Relaxed structures: Y2Au3Al4Sn

In Y2Au3Al4Sn, one Al atom in 12 (site 1 of 3) was replaced by Zn, Ga or Hg. All runs used one cell of 30 atoms, in which the atoms and the lattice relaxed.

Y2Au3Al4Sn (C222), relaxed in r2SCAN:
{"group": "C222", "cell": {"a": 6.063, "b": 6.064, "c": 10.937}, "sites": [["Al", "2c", 0, 0.5, 0.5], ["Al", "2d", 0, 0, 0.5], ["Al", "4k", 0.25, 0.25, 0.1496], ["Au", "2a", 0, 0, 0], ["Au", "4k", 0.25, 0.25, 0.3701], ["Sn", "2b", 0, 0.5, 0], ["Y", "4k", 0.25, 0.25, 0.7433]]}

Y2Au3Al4Sn (started in C222), relaxed in PBEsol (doubtful: it relaxed to a cell whose proportions differ from the given one's by over 8%):
{"group": "P-4m2", "cell": {"a": 4.26, "c": 10.901}, "sites": [["Al", "1c", 0.5, 0.5, 0.5], ["Al", "1d", 0, 0, 0.5], ["Al", "2g", 0, 0.5, 0.1499], ["Au", "1a", 0, 0, 0], ["Au", "2g", 0, 0.5, 0.3702], ["Sn", "1b", 0.5, 0.5, 0], ["Y", "2g", 0, 0.5, 0.7445]]}

Zn substituting for Al (site 1 of 3) in Y2Au3Al4Sn (C222), 1 in 12, relaxed in r2SCAN:
{"group": "C222", "cell": {"a": 6.09, "b": 18.27, "c": 10.846}, "sites": [["Al", "2d", 0, 0, 0.5], ["Al", "4h", 0, 0.1676, 0.5], ["Al", "4h", 0, 0.3336, 0.5], ["Al", "4k", 0.25, 0.25, 0.1486], ["Al", "8l", 0.2498, 0.0828, 0.8502], ["Au", "2a", 0, 0, 0], ["Au", "4g", 0, 0.3336, 0], ["Au", "4k", 0.25, 0.25, 0.3707], ["Au", "8l", 0.2465, 0.0845, 0.6287], ["Sn", "2b", 0, 0.5, 0], ["Sn", "4g", 0, 0.1662, 0], ["Y", "4k", 0.25, 0.25, 0.7428], ["Y", "8l", 0.2473, 0.417, 0.2605], ["Zn", "2c", 0, 0.5, 0.5]]}

Zn substituting for Al (site 1 of 3) in Y2Au3Al4Sn (C222), 1 in 12, relaxed in PBEsol (doubtful: it relaxed to a cell whose proportions differ from the given one's by over 8%):
{"group": "C222", "cell": {"a": 6.047, "b": 18.149, "c": 10.817}, "sites": [["Al", "2d", 0, 0, 0.5], ["Al", "4h", 0, 0.1675, 0.5], ["Al", "4h", 0, 0.3339, 0.5], ["Al", "4k", 0.25, 0.25, 0.1493], ["Al", "8l", 0.2496, 0.0829, 0.8499], ["Au", "2a", 0, 0, 0], ["Au", "4g", 0, 0.3336, 0], ["Au", "4k", 0.25, 0.25, 0.371], ["Au", "8l", 0.2466, 0.0843, 0.6288], ["Sn", "2b", 0, 0.5, 0], ["Sn", "4g", 0, 0.1663, 0], ["Y", "4k", 0.25, 0.25, 0.7436], ["Y", "8l", 0.2474, 0.4171, 0.2594], ["Zn", "2c", 0, 0.5, 0.5]]}

Ga substituting for Al (site 1 of 3) in Y2Au3Al4Sn (C222), 1 in 12, relaxed in r2SCAN:
{"group": "C222", "cell": {"a": 6.061, "b": 18.184, "c": 10.951}, "sites": [["Al", "2d", 0, 0, 0.5], ["Al", "4h", 0, 0.1671, 0.5], ["Al", "4h", 0, 0.3327, 0.5], ["Al", "4k", 0.25, 0.25, 0.1492], ["Al", "8l", 0.2497, 0.0832, 0.8506], ["Au", "2a", 0, 0, 0], ["Au", "4g", 0, 0.3334, 0], ["Au", "4k", 0.25, 0.25, 0.3693], ["Au", "8l", 0.2479, 0.0842, 0.6305], ["Ga", "2c", 0, 0.5, 0.5], ["Sn", "2b", 0, 0.5, 0], ["Sn", "4g", 0, 0.1665, 0], ["Y", "4k", 0.25, 0.25, 0.7442], ["Y", "8l", 0.2487, 0.4169, 0.2577]]}

Ga substituting for Al (site 1 of 3) in Y2Au3Al4Sn (C222), 1 in 12, relaxed in PBEsol (doubtful: it relaxed to a cell whose proportions differ from the given one's by over 8%):
{"group": "C222", "cell": {"a": 6.021, "b": 18.065, "c": 10.913}, "sites": [["Al", "2d", 0, 0, 0.5], ["Al", "4h", 0, 0.1671, 0.5], ["Al", "4h", 0, 0.3329, 0.5], ["Al", "4k", 0.25, 0.25, 0.1496], ["Al", "8l", 0.2497, 0.0832, 0.8502], ["Au", "2a", 0, 0, 0], ["Au", "4g", 0, 0.3334, 0], ["Au", "4k", 0.25, 0.25, 0.3695], ["Au", "8l", 0.248, 0.0841, 0.6304], ["Ga", "2c", 0, 0.5, 0.5], ["Sn", "2b", 0, 0.5, 0], ["Sn", "4g", 0, 0.1665, 0], ["Y", "4k", 0.25, 0.25, 0.7453], ["Y", "8l", 0.2487, 0.4169, 0.2565]]}

Hg substituting for Al (site 1 of 3) in Y2Au3Al4Sn (C222), 1 in 12, relaxed in r2SCAN:
{"group": "C222", "cell": {"a": 6.069, "b": 18.236, "c": 11.056}, "sites": [["Al", "2d", 0, 0, 0.5], ["Al", "4h", 0, 0.17, 0.5], ["Al", "4h", 0, 0.3334, 0.5], ["Al", "4k", 0.25, 0.25, 0.1493], ["Al", "8l", 0.2482, 0.0829, 0.8531], ["Au", "2a", 0, 0, 0], ["Au", "4g", 0, 0.3335, 0], ["Au", "4k", 0.25, 0.25, 0.368], ["Au", "8l", 0.2301, 0.0893, 0.6366], ["Hg", "2c", 0, 0.5, 0.5], ["Sn", "2b", 0, 0.5, 0], ["Sn", "4g", 0, 0.1673, 0], ["Y", "4k", 0.25, 0.25, 0.7464], ["Y", "8l", 0.2444, 0.417, 0.2568]]}

Hg substituting for Al (site 1 of 3) in Y2Au3Al4Sn (C222), 1 in 12, relaxed in PBEsol (doubtful: it relaxed to a cell whose proportions differ from the given one's by over 8%):
{"group": "C222", "cell": {"a": 6.022, "b": 18.088, "c": 11.038}, "sites": [["Al", "2d", 0, 0, 0.5], ["Al", "4h", 0, 0.1698, 0.5], ["Al", "4h", 0, 0.3342, 0.5], ["Al", "4k", 0.25, 0.25, 0.1502], ["Al", "8l", 0.248, 0.083, 0.8528], ["Au", "2a", 0, 0, 0], ["Au", "4g", 0, 0.3335, 0], ["Au", "4k", 0.25, 0.25, 0.3683], ["Au", "8l", 0.2302, 0.089, 0.6368], ["Hg", "2c", 0, 0.5, 0.5], ["Sn", "2b", 0, 0.5, 0], ["Sn", "4g", 0, 0.1675, 0], ["Y", "4k", 0.25, 0.25, 0.7476], ["Y", "8l", 0.2438, 0.4172, 0.2555]]}
